Relaxed structures: R-3m MoB2(01-12) on F-43m AlSb(110)

5 cells of MoB2(01-12) on 4 of AlSb(110), with [20-2-1] along [1-1-2]; the film is strained by +3.4% and −3.8% in the plane and +0.3% along its normal. The learned potential PET-MAD placed the film on the substrate, for up to three pairs of terminations. DFT then relaxed up to 6 Å on each side of the interface, with the rest of the substrate held and the rest of the film rigid, and the same atoms of each slab alone.

The interface (44 Al, 100 B, 50 Mo and 44 Sb atoms), relaxed in r2SCAN+rVV10:
238
Lattice="4.3594 6.1652 0 -13.0783 6.1652 0 0 0 50.4" pbc="T T F"
Sb -2.184 1.735 7.531
Sb -10.903 7.9 7.531
Sb -6.543 7.9 7.531
Sb -2.184 7.9 7.531
Al -0.007 0.486 8.341
Al -8.726 6.652 8.341
Al -4.366 6.652 8.341
Al -0.007 6.652 8.341
Al -2.177 3.056 9.858
Al -10.896 9.221 9.858
Al -6.537 9.221 9.858
Al -2.177 9.221 9.858
Sb -8.717 4.606 9.997
Sb -4.357 4.606 9.997
Sb 0.002 4.606 9.997
Sb -8.717 10.772 9.997
Sb -2.178 1.571 12.111
Sb -10.897 7.736 12.111
Sb -6.538 7.736 12.111
Sb -2.178 7.736 12.111
Al -0.001 0.02 12.157
Al -8.72 6.186 12.157
Al -4.36 6.186 12.157
Al -0.001 6.186 12.157
Al -6.539 3.083 14.314
Al -2.18 3.083 14.314
Al 2.18 3.083 14.314
Sb -8.719 4.624 14.314
Sb -4.359 4.624 14.314
Sb 0 4.624 14.314
Al -6.539 9.248 14.314
Sb -8.719 10.789 14.314
Al 0 0 16.494
Sb -2.18 1.541 16.494
Al -8.719 6.165 16.494
Al -4.359 6.165 16.494
Al 0 6.165 16.494
Sb -10.899 7.706 16.494
Sb -6.539 7.707 16.494
Sb -2.18 7.707 16.494
Al -6.539 3.083 18.673
Al -2.18 3.083 18.673
Al 2.18 3.083 18.673
Sb -8.719 4.624 18.673
Sb -4.359 4.624 18.673
Sb 0 4.624 18.673
Al -6.539 9.248 18.673
Sb -8.719 10.789 18.673
Al 0 0 20.853
Sb -2.18 1.541 20.853
Al -8.719 6.165 20.853
Al -4.359 6.165 20.853
Al 0 6.165 20.853
Sb -10.899 7.706 20.853
Sb -6.539 7.707 20.853
Sb -2.18 7.707 20.853
Al -6.539 3.083 23.033
Al -2.18 3.083 23.033
Al 2.18 3.083 23.033
Sb -8.719 4.624 23.033
Sb -4.359 4.624 23.033
Sb 0 4.624 23.033
Al -6.539 9.248 23.033
Sb -8.719 10.789 23.033
Sb -2.136 1.407 25.096
Al -4.55 6.347 25.057
Sb -10.904 7.591 25.137
Al -8.586 6.244 25.232
Al -0.067 6.204 25.195
Sb -2.277 7.738 25.242
Al -8.688 12.207 25.225
Sb -6.581 7.986 25.406
Al -2.202 3.171 27.007
Sb -4.488 4.511 26.992
Al 1.959 2.969 27.237
Sb -0.042 4.691 27.4
Al -2.449 9.349 27.403
Sb -8.856 10.566 27.362
Sb -8.871 4.877 27.62
Al -6.731 10.161 29.03
Sb -2.452 1.897 29.336
Al -3.554 5.269 29.274
Sb -5.925 7.229 29.325
Al 4.035 6.098 29.361
Sb -2.061 7.738 29.48
Sb -11.248 7.921 29.669
Al -0.085 6.027 29.772
Al -8.93 5.372 30.32
Mo -0.431 1.738 31.331
Mo -2.162 4.186 31.29
Mo -3.963 6.707 31.32
Mo -5.657 9.178 31.341
Mo -7.3 11.633 31.304
B -4.458 4.562 31.626
B 3.381 5.772 31.6
B -6.287 6.981 31.595
B -2.757 2.055 31.659
B -7.914 9.512 31.666
B -0.371 5.323 31.829
B 1.411 2.834 31.895
B -8.238 4.077 31.931
B -2.108 7.803 31.861
B -9.93 6.56 32.019
B -3.895 3.143 32.335
B -9.071 10.55 32.325
B -0.108 3.68 32.396
B -5.621 5.597 32.355
B -1.883 6.13 32.435
B 2.244 6.839 32.38
B -7.363 8.103 32.379
B -3.614 8.614 32.441
B -11.449 7.367 32.52
B -9.759 4.863 32.551
Mo -6.083 3.543 33.004
Mo 1.78 4.774 32.986
Mo -7.87 6.005 32.97
Mo 0.004 7.233 33.022
Mo -9.573 8.49 33.035
Mo -0.066 0.214 33.72
Mo -1.795 2.682 33.726
Mo -3.553 5.132 33.724
Mo -5.308 7.61 33.703
Mo -7.047 10.068 33.771
B -4.109 3.022 34.17
B -5.861 5.489 34.172
B 1.997 6.725 34.176
B -7.599 7.952 34.185
B -9.337 10.433 34.179
B 0.028 3.779 34.265
B -9.588 5.003 34.34
B -1.727 6.241 34.279
B -11.314 7.471 34.324
B -3.483 8.698 34.287
B -3.452 1.659 35.032
B 0.211 2.119 34.98
B -5.202 4.122 35.029
B -1.522 4.577 34.969
B 2.649 5.358 35.029
B -11.123 5.813 34.999
B -6.937 6.591 35.033
B -3.271 7.038 34.978
B -8.695 9.057 35.042
B -5.016 9.498 34.989
Mo 2.065 3.227 35.504
Mo -7.523 4.458 35.498
Mo 0.324 5.687 35.496
Mo -9.264 6.92 35.508
Mo -1.424 8.15 35.496
Mo -1.474 1.13 36.268
Mo -3.217 3.596 36.268
Mo -4.961 6.063 36.268
Mo -6.705 8.529 36.268
Mo -8.449 10.995 36.268
B -5.546 3.933 36.739
B 2.301 5.166 36.739
B -7.29 6.399 36.739
B 0.557 7.632 36.739
B -9.034 8.865 36.739
B 0.37 2.222 36.803
B -1.374 4.689 36.803
B -10.965 5.921 36.803
B -3.118 7.155 36.803
B -4.862 9.621 36.803
B -1.209 3.039 37.506
B -2.953 5.505 37.506
B -12.544 6.738 37.506
B -4.697 7.971 37.506
B -6.44 10.437 37.506
B -4.891 2.565 37.571
B -6.635 5.031 37.571
B 1.212 6.264 37.571
B -8.379 7.497 37.571
B -10.123 9.963 37.571
Mo 0.631 4.135 38.044
Mo -8.959 5.368 38.044
Mo -1.112 6.601 38.044
Mo -10.703 7.834 38.044
Mo -2.856 9.067 38.044
Mo -2.893 2.032 38.811
Mo -4.637 4.498 38.811
Mo 3.21 5.731 38.811
Mo -6.381 6.964 38.811
Mo -8.125 9.43 38.811
B -1.041 3.147 39.336
B -6.985 4.833 39.279
B -2.785 5.613 39.336
B 0.862 6.066 39.279
B -12.376 6.846 39.336
B -8.729 7.299 39.279
B -4.529 8.079 39.336
B -0.882 8.532 39.279
B -10.473 9.765 39.279
B -6.272 10.545 39.336
B -0.866 1.485 40
B -2.61 3.951 40
B -4.354 6.417 40
B -6.098 8.883 40
B -7.842 11.349 40
B -6.325 3.468 40.134
B 1.522 4.701 40.134
B -8.068 5.934 40.134
B -0.221 7.167 40.134
B -9.812 8.4 40.134
Mo 0.966 2.591 40.566
Mo -0.778 5.058 40.566
Mo -10.369 6.29 40.566
Mo -2.522 7.524 40.566
Mo -4.265 9.99 40.566
Mo -4.314 2.955 41.287
Mo -6.058 5.421 41.287
Mo 1.789 6.655 41.287
Mo -7.802 7.888 41.287
Mo -9.545 10.354 41.287
B -0.707 1.605 41.929
B -2.451 4.071 41.929
B -4.195 6.537 41.929
B -5.939 9.003 41.929
B -7.682 11.469 41.929
B -6.546 3.369 41.987
B 1.301 4.602 41.987
B -8.29 5.835 41.987
B -0.443 7.068 41.987
B -10.033 8.301 41.987
B -2.181 2.439 42.208
B -3.925 4.906 42.208
B 3.922 6.139 42.208
B -5.668 7.372 42.208
B -7.412 9.838 42.208
B 1.865 3.183 42.672
B -7.725 4.416 42.672
B 0.122 5.649 42.672
B -9.469 6.882 42.672
B -1.622 8.115 42.672
Mo -0.379 3.554 42.946
Mo -9.969 4.787 42.946
Mo -2.122 6.02 42.946
Mo -11.713 7.253 42.946
Mo -3.866 8.486 42.946

The strained slab of R-3m MoB2(01-12) alone (100 B and 50 Mo atoms), relaxed in r2SCAN+rVV10:
150
Lattice="4.3594 6.1652 0 -13.0783 6.1652 0 0 0 25.6" pbc="T T F"
Mo -0.505 1.673 7.029
Mo -2.249 4.139 7.029
Mo -3.993 6.605 7.029
Mo -5.736 9.071 7.029
Mo -7.48 11.537 7.029
B -2.767 2.032 7.247
B -4.51 4.498 7.247
B 3.337 5.731 7.247
B -6.254 6.964 7.247
B -7.998 9.43 7.247
B 1.277 2.758 7.694
B -8.314 3.991 7.694
B -0.467 5.224 7.694
B -10.058 6.457 7.694
B -2.211 7.69 7.694
B -3.954 3.06 7.911
B -5.698 5.526 7.911
B 2.149 6.759 7.911
B -7.442 7.992 7.911
B -9.185 10.458 7.911
B -0.207 3.591 8.066
B -9.797 4.824 8.066
B -1.95 6.057 8.066
B -11.541 7.29 8.066
B -3.694 8.523 8.066
Mo -6.177 3.459 8.644
Mo 1.67 4.692 8.644
Mo -7.92 5.925 8.644
Mo -0.073 7.158 8.644
Mo -9.664 8.391 8.644
Mo -0.139 0.142 9.382
Mo -1.883 2.608 9.382
Mo -3.627 5.074 9.382
Mo -5.371 7.54 9.382
Mo -7.114 10.006 9.382
B -4.183 2.956 9.804
B -5.927 5.422 9.804
B 1.92 6.655 9.804
B -7.67 7.888 9.804
B -9.414 10.354 9.804
B -0.061 3.703 9.948
B -9.652 4.936 9.948
B -1.805 6.169 9.948
B -11.396 7.402 9.948
B -3.549 8.635 9.948
B 0.14 2.041 10.626
B -1.604 4.507 10.626
B -11.194 5.74 10.626
B -3.347 6.973 10.626
B -5.091 9.439 10.626
B -5.26 4.06 10.662
B 2.587 5.293 10.662
B -7.004 6.526 10.662
B 0.843 7.759 10.662
B -8.748 8.992 10.662
Mo 1.994 3.155 11.131
Mo -7.596 4.388 11.131
Mo 0.251 5.621 11.131
Mo -9.34 6.854 11.131
Mo -1.493 8.087 11.131
Mo -1.546 1.064 11.91
Mo -3.29 3.53 11.91
Mo -5.034 5.996 11.91
Mo -6.777 8.462 11.91
Mo -8.521 10.928 11.91
B 0.297 2.156 12.446
B -5.619 3.866 12.381
B -1.447 4.622 12.446
B 2.228 5.1 12.381
B -11.037 5.855 12.446
B -7.362 6.333 12.381
B -3.19 7.088 12.446
B 0.485 7.566 12.381
B -9.106 8.799 12.381
B -4.934 9.554 12.446
B -1.281 2.973 13.148
B -3.025 5.439 13.148
B -12.616 6.672 13.148
B -4.769 7.905 13.148
B -6.513 10.371 13.148
B -4.963 2.498 13.214
B -6.707 4.964 13.214
B 1.14 6.197 13.214
B -8.451 7.43 13.214
B -10.195 9.897 13.214
Mo 0.559 4.069 13.686
Mo -9.032 5.302 13.686
Mo -1.185 6.535 13.686
Mo -10.775 7.768 13.686
Mo -2.928 9.001 13.686
Mo -2.966 1.966 14.454
Mo -4.709 4.432 14.454
Mo 3.138 5.665 14.454
Mo -6.453 6.898 14.454
Mo -8.197 9.364 14.454
B -7.057 4.766 14.921
B 0.79 6 14.921
B -8.801 7.232 14.921
B -0.954 8.466 14.921
B -10.545 9.699 14.921
B -1.113 3.081 14.979
B -2.857 5.547 14.979
B -12.448 6.78 14.979
B -4.601 8.013 14.979
B -6.345 10.479 14.979
B -0.939 1.419 15.643
B -2.683 3.885 15.643
B -4.426 6.351 15.643
B -6.17 8.817 15.643
B -7.914 11.283 15.643
B -6.397 3.401 15.777
B 1.45 4.635 15.777
B -8.141 5.868 15.777
B -0.294 7.101 15.777
B -9.884 8.334 15.777
Mo 0.894 2.525 16.208
Mo -0.85 4.991 16.208
Mo -10.441 6.224 16.208
Mo -2.594 7.457 16.208
Mo -4.338 9.923 16.208
Mo -4.387 2.889 16.929
Mo -6.13 5.355 16.929
Mo 1.717 6.588 16.929
Mo -7.874 7.821 16.929
Mo -9.618 10.287 16.929
B -0.78 1.538 17.571
B -6.618 3.303 17.63
B -2.523 4.005 17.571
B 1.229 4.536 17.63
B -8.362 5.769 17.63
B -4.267 6.471 17.571
B -0.515 7.002 17.63
B -10.106 8.235 17.63
B -6.011 8.937 17.571
B -7.755 11.403 17.571
B -2.253 2.373 17.851
B -3.997 4.839 17.851
B 3.85 6.072 17.851
B -5.741 7.305 17.851
B -7.485 9.771 17.851
B 1.793 3.116 18.315
B -7.798 4.349 18.315
B 0.049 5.582 18.315
B -9.541 6.815 18.315
B -1.694 8.049 18.315
Mo -0.451 3.487 18.588
Mo -2.195 5.953 18.588
Mo -11.786 7.186 18.588
Mo -3.939 8.419 18.588
Mo -5.682 10.886 18.588
